Relaxed surfaces of AlNiPt6 (P4/mmm)

Miller indices refer to the conventional cell with roughly a = 3.9 Å, c = 7.5 Å. A slab's termination, or an adsorbate's site, needn't be the most stable one. Unless it was free, the lattice is the bulk crystal's, which may come from another functional.

A (112) slab (5 Al, 5 Ni and 30 Pt atoms, net moment 9.2 μB), relaxed in r2SCAN:
40
Lattice="5.5171 0 0 0 9.3873 0 0 0 23.3381" pbc="T T F"
Pt 1.374 0.594 7.191
Pt 4.143 0.594 7.191
Pt 0 3.035 7.217
Pt 2.759 3.048 7.242
Pt 1.371 5.501 7.249
Pt 4.146 5.501 7.249
Ni 0 7.734 7.165
Al 2.759 7.728 7.22
Pt 1.377 8.315 9.337
Pt 4.14 8.315 9.337
Al 0 6.098 9.354
Ni 2.759 6.101 9.406
Pt 0 1.442 9.498
Pt 2.759 1.43 9.48
Pt 1.38 3.903 9.57
Pt 4.137 3.903 9.57
Pt 1.374 6.731 11.531
Pt 4.143 6.731 11.531
Ni 0 4.524 11.669
Al 2.759 4.524 11.669
Pt 0 9.217 11.669
Pt 2.759 9.217 11.669
Pt 1.374 2.316 11.807
Pt 4.143 2.316 11.807
Pt 1.38 5.144 13.768
Pt 4.137 5.144 13.768
Pt 0 7.605 13.84
Ni 2.759 2.946 13.932
Pt 2.759 7.617 13.859
Pt 1.377 0.732 14.001
Pt 4.14 0.732 14.001
Al 0 2.949 13.984
Al 2.759 1.319 16.118
Pt 1.371 3.546 16.089
Pt 4.146 3.546 16.089
Pt 0 6.012 16.122
Pt 2.759 5.999 16.096
Pt 1.374 8.453 16.147
Pt 4.143 8.453 16.147
Ni 0 1.313 16.173

A (001) slab (2 Al, 2 Ni and 12 Pt atoms, net moment 3.9 μB), relaxed in r2SCAN with the first 8 atoms held:
16
Lattice="3.9011 0 0 0 3.9011 0 0 0 27.3488" pbc="T T F"
Al 0 0 10.907
Ni 1.951 1.951 10.907
Pt 1.951 0 12.644
Pt 0 1.951 12.644
Pt 0 0 14.705
Pt 1.951 1.951 14.705
Pt 1.951 0 16.766
Pt 0 1.951 16.766
Pt 0 0 7.131
Pt 1.951 1.951 7.167
Pt 1.951 0 9.168
Pt 0 1.951 9.168
Al 0 0 18.538
Ni 1.951 1.951 18.504
Pt 1.951 0 20.195
Pt 0 1.951 20.195

A (113) slab (12 Al, 12 Ni and 72 Pt atoms, net moment 21.5 μB), relaxed in r2SCAN:
96
Lattice="5.5171 0 0 0 22.4649 0 0 0 25.4112" pbc="T T F"
Pt 0 2.782 7.267
Pt 2.759 2.76 7.29
Pt 1.376 5.107 7.712
Pt 4.142 5.107 7.712
Pt 1.379 16.398 7.767
Pt 4.138 16.398 7.767
Ni 0 7.253 8.036
Ni 2.759 18.525 8.042
Al 2.759 7.244 8.075
Al 0 18.497 8.079
Pt 1.374 9.395 8.498
Pt 4.144 9.395 8.498
Pt 1.379 20.647 8.452
Pt 4.138 20.647 8.452
Pt 2.759 0.522 8.742
Pt 0 0.547 8.792
Pt 0 11.709 9.015
Pt 2.759 11.731 9.04
Pt 1.373 14.068 9.421
Pt 4.144 14.068 9.421
Pt 1.382 2.891 9.641
Pt 4.136 2.891 9.641
Al 0 5.12 9.88
Ni 2.759 5.113 9.916
Ni 0 16.287 9.867
Al 2.759 16.311 9.86
Pt 1.376 7.311 10.277
Pt 4.141 7.311 10.277
Pt 1.381 18.567 10.277
Pt 4.136 18.567 10.277
Pt 0 20.986 10.839
Pt 0 9.741 10.941
Pt 2.759 9.737 10.92
Pt 2.759 20.997 10.864
Pt 1.377 0.866 11.413
Pt 4.14 0.866 11.413
Pt 1.38 12.153 11.51
Pt 4.137 12.153 11.51
Al 0 14.322 11.652
Ni 2.759 14.32 11.683
Ni 0 3.067 11.809
Al 2.759 3.077 11.822
Pt 1.38 16.502 12.038
Pt 4.137 16.502 12.038
Pt 1.377 5.281 12.099
Pt 4.14 5.281 12.099
Pt 0 7.704 12.711
Pt 2.759 7.705 12.711
Pt 0 18.934 12.7
Pt 2.759 18.935 12.7
Pt 1.382 21.358 13.312
Pt 4.135 21.358 13.312
Pt 1.379 10.137 13.373
Pt 4.139 10.137 13.373
Al 0 1.096 13.589
Ni 2.759 1.107 13.602
Ni 0 12.318 13.728
Al 2.759 12.316 13.759
Pt 1.378 14.485 13.901
Pt 4.139 14.485 13.901
Pt 1.381 3.308 13.998
Pt 4.136 3.308 13.998
Pt 0 5.642 14.547
Pt 0 16.901 14.491
Pt 2.759 16.898 14.47
Pt 2.759 5.652 14.572
Pt 1.378 8.071 15.134
Pt 4.139 8.071 15.134
Pt 1.382 19.328 15.135
Pt 4.135 19.328 15.135
Ni 2.759 10.352 15.544
Ni 0 21.526 15.495
Al 2.759 21.519 15.531
Al 0 10.327 15.551
Pt 1.377 1.282 15.77
Pt 4.14 1.282 15.77
Pt 1.386 12.571 15.99
Pt 4.131 12.571 15.99
Pt 0 14.908 16.371
Pt 2.759 14.93 16.397
Pt 2.759 3.627 16.62
Pt 0 3.652 16.669
Pt 1.385 17.244 16.913
Pt 4.132 17.244 16.913
Pt 1.38 5.991 16.959
Pt 4.137 5.991 16.959
Al 2.759 8.141 17.332
Al 0 19.394 17.337
Ni 0 8.113 17.37
Ni 2.759 19.385 17.375
Pt 1.379 10.24 17.645
Pt 4.138 10.24 17.645
Pt 1.383 21.531 17.699
Pt 4.134 21.531 17.699
Pt 0 1.414 18.122
Pt 2.759 1.391 18.144

A (111) slab (8 Al, 8 Ni and 48 Pt atoms, net moment 13.6 μB), relaxed in r2SCAN:
64
Lattice="5.5171 0 0 0 16.1607 0 0 0 24.5912" pbc="T T F"
Ni 2.759 15.939 7.341
Al 0 15.914 7.402
Pt 1.377 5.782 7.919
Pt 4.14 5.782 7.919
Pt 1.394 13.875 7.85
Pt 4.123 13.875 7.85
Pt 0 3.509 8.401
Pt 2.759 3.486 8.422
Pt 2.759 11.579 8.422
Pt 0 11.596 8.451
Pt 1.376 1.192 8.919
Pt 4.141 1.192 8.919
Pt 1.386 9.3 9.011
Pt 4.131 9.3 9.011
Al 0 7.176 9.51
Ni 2.759 7.158 9.577
Al 2.759 15.147 9.722
Ni 0 15.164 9.743
Pt 1.379 5.032 10.482
Pt 4.138 5.032 10.482
Pt 1.377 13.075 10.496
Pt 4.14 13.075 10.496
Pt 0 2.602 11.02
Pt 2.759 2.6 11.007
Pt 0 10.695 11.04
Pt 2.759 10.713 11.058
Pt 1.375 8.248 11.506
Pt 4.142 8.248 11.506
Pt 1.38 0.212 11.562
Pt 4.137 0.212 11.562
Ni 0 6.188 12.298
Al 2.759 6.199 12.285
Al 0 14.275 12.306
Ni 2.759 14.286 12.293
Pt 1.378 4.102 13.03
Pt 4.139 4.102 13.03
Pt 1.383 12.226 13.085
Pt 4.134 12.226 13.085
Pt 0 9.761 13.533
Pt 0 1.713 13.584
Pt 2.759 1.712 13.572
Pt 2.759 9.779 13.551
Pt 1.381 7.399 14.095
Pt 4.136 7.399 14.095
Pt 1.38 15.442 14.109
Pt 4.137 15.442 14.109
Ni 2.759 5.311 14.849
Al 0 5.327 14.869
Ni 0 13.316 15.014
Al 2.759 13.298 15.081
Pt 1.373 11.174 15.58
Pt 4.144 11.174 15.58
Pt 1.383 3.121 15.673
Pt 4.134 3.121 15.673
Pt 2.759 8.878 16.14
Pt 0 0.827 16.169
Pt 2.759 0.804 16.19
Pt 0 8.895 16.169
Pt 1.365 6.599 16.741
Pt 4.152 6.599 16.741
Pt 1.381 14.692 16.672
Pt 4.136 14.692 16.672
Ni 0 4.535 17.25
Al 2.759 4.56 17.189
